Relaxed structures: FePd2Cu

The outermost plane of Cu on both faces of a (100) film of FePd2Cu was replaced by Ni, Zn or Ag. The film has 16 atoms in its cell. They relaxed, at the in-plane lattice that an earlier step gave it.

A (100) film of FePd2Cu, about 8 Å thick ({110} on the underlying tetragonal axes), spin-polarized, relaxed in PBEsol:
16
Lattice="7.0021 0 0 0 3.8786 0 0 0 18.8178" pbc="T T F"
Pd 1.81 0 6.499
Pd 5.192 0 6.499
Cu 0 1.939 6.543
Fe 3.501 1.939 6.619
Fe 0 0 8.373
Cu 3.501 0 8.443
Pd 1.746 1.939 8.441
Pd 5.256 1.939 8.441
Pd 1.755 0 10.376
Pd 5.247 0 10.376
Cu 0 1.939 10.375
Fe 3.501 1.939 10.445
Fe 0 0 12.198
Cu 3.501 0 12.275
Pd 1.691 1.939 12.319
Pd 5.311 1.939 12.319

A (100) film of FePd2Cu, about 8 Å thick ({110} on the underlying tetragonal axes), spin-polarized, relaxed in r2SCAN:
16
Lattice="7.0021 0 0 0 3.8786 0 0 0 18.8178" pbc="T T F"
Pd 1.798 0 6.445
Pd 5.204 0 6.445
Cu 0 1.939 6.473
Fe 3.501 1.939 6.543
Fe 0 0 8.37
Cu 3.501 0 8.417
Pd 1.743 1.939 8.419
Pd 5.259 1.939 8.419
Pd 1.758 0 10.399
Pd 5.244 0 10.399
Cu 0 1.939 10.401
Fe 3.501 1.939 10.447
Fe 0 0 12.275
Cu 3.501 0 12.345
Pd 1.703 1.939 12.373
Pd 5.299 1.939 12.373

A (100) film of FePd2Cu, about 8 Å thick ({110} on the underlying tetragonal axes), with Ni for the outermost Cu, spin-polarized, relaxed in PBEsol:
16
Lattice="7.0021 0 0 0 3.8786 0 0 0 18.8203" pbc="T T F"
Pd 1.827 0 6.497
Pd 5.175 0 6.497
Fe 3.501 1.939 6.594
Ni 0 1.939 6.667
Fe 0 0 8.296
Cu 3.501 0 8.466
Pd 1.787 1.939 8.451
Pd 5.215 1.939 8.451
Pd 1.714 0 10.369
Pd 5.288 0 10.369
Cu 0 1.939 10.354
Fe 3.501 1.939 10.525
Fe 0 0 12.226
Ni 3.501 0 12.153
Pd 1.674 1.939 12.324
Pd 5.328 1.939 12.324

A (100) film of FePd2Cu, about 8 Å thick ({110} on the underlying tetragonal axes), with Ni for the outermost Cu, spin-polarized, relaxed in r2SCAN:
16
Lattice="7.0021 0 0 0 3.8786 0 0 0 18.8203" pbc="T T F"
Pd 1.831 0 6.44
Pd 5.171 0 6.44
Fe 3.501 1.939 6.517
Ni 0 1.939 6.588
Fe 0 0 8.29
Cu 3.501 0 8.45
Pd 1.781 1.939 8.421
Pd 5.221 1.939 8.421
Pd 1.72 0 10.399
Pd 5.282 0 10.399
Cu 0 1.939 10.37
Fe 3.501 1.939 10.53
Ni 3.501 0 12.232
Fe 0 0 12.304
Pd 1.67 1.939 12.381
Pd 5.332 1.939 12.381

A (100) film of FePd2Cu, about 8 Å thick ({110} on the underlying tetragonal axes), with Zn for the outermost Cu, spin-polarized, relaxed in PBEsol:
16
Lattice="7.0021 0 0 0 3.8786 0 0 0 18.8203" pbc="T T F"
Zn 0 1.939 6.418
Pd 1.773 0 6.506
Pd 5.229 0 6.506
Fe 3.501 1.939 6.612
Fe 0 0 8.427
Cu 3.501 0 8.426
Pd 1.727 1.939 8.436
Pd 5.275 1.939 8.436
Pd 1.774 0 10.384
Pd 5.228 0 10.384
Cu 0 1.939 10.394
Fe 3.501 1.939 10.393
Fe 0 0 12.208
Pd 1.728 1.939 12.314
Pd 5.274 1.939 12.314
Zn 3.501 0 12.402

A (100) film of FePd2Cu, about 8 Å thick ({110} on the underlying tetragonal axes), with Zn for the outermost Cu, spin-polarized, relaxed in r2SCAN:
16
Lattice="7.0021 0 0 0 3.8786 0 0 0 18.8203" pbc="T T F"
Zn 0 1.939 6.336
Pd 1.738 0 6.451
Pd 5.264 0 6.451
Fe 3.501 1.939 6.521
Fe 0 0 8.432
Cu 3.501 0 8.387
Pd 1.725 1.939 8.414
Pd 5.277 1.939 8.414
Pd 1.776 0 10.407
Pd 5.226 0 10.407
Cu 0 1.939 10.433
Fe 3.501 1.939 10.388
Fe 0 0 12.3
Pd 1.763 1.939 12.369
Pd 5.24 1.939 12.369
Zn 3.501 0 12.484

A (100) film of FePd2Cu, about 8 Å thick ({110} on the underlying tetragonal axes), with Ag for the outermost Cu, spin-polarized, relaxed in PBEsol:
16
Lattice="7.0021 0 0 0 3.8786 0 0 0 18.8203" pbc="T T F"
Ag 0 1.939 6.234
Pd 1.923 0 6.487
Pd 5.08 0 6.487
Fe 3.501 1.939 6.627
Fe 0 0 8.356
Pd 1.744 1.939 8.434
Pd 5.258 1.939 8.434
Cu 3.501 0 8.5
Cu 0 1.939 10.32
Pd 1.757 0 10.386
Pd 5.245 0 10.386
Fe 3.501 1.939 10.464
Fe 0 0 12.193
Pd 1.578 1.939 12.333
Pd 5.424 1.939 12.333
Ag 3.501 0 12.586

A (100) film of FePd2Cu, about 8 Å thick ({110} on the underlying tetragonal axes), with Ag for the outermost Cu, spin-polarized, relaxed in r2SCAN:
16
Lattice="7.0021 0 0 0 3.8786 0 0 0 18.8203" pbc="T T F"
Ag 0 1.939 6.128
Pd 1.914 0 6.429
Pd 5.088 0 6.429
Fe 3.501 1.939 6.556
Fe 0 0 8.352
Pd 1.74 1.939 8.413
Pd 5.262 1.939 8.413
Cu 3.501 0 8.472
Cu 0 1.939 10.348
Pd 1.761 0 10.407
Pd 5.241 0 10.407
Fe 3.501 1.939 10.469
Fe 0 0 12.264
Pd 1.587 1.939 12.391
Pd 5.415 1.939 12.391
Ag 3.501 0 12.692
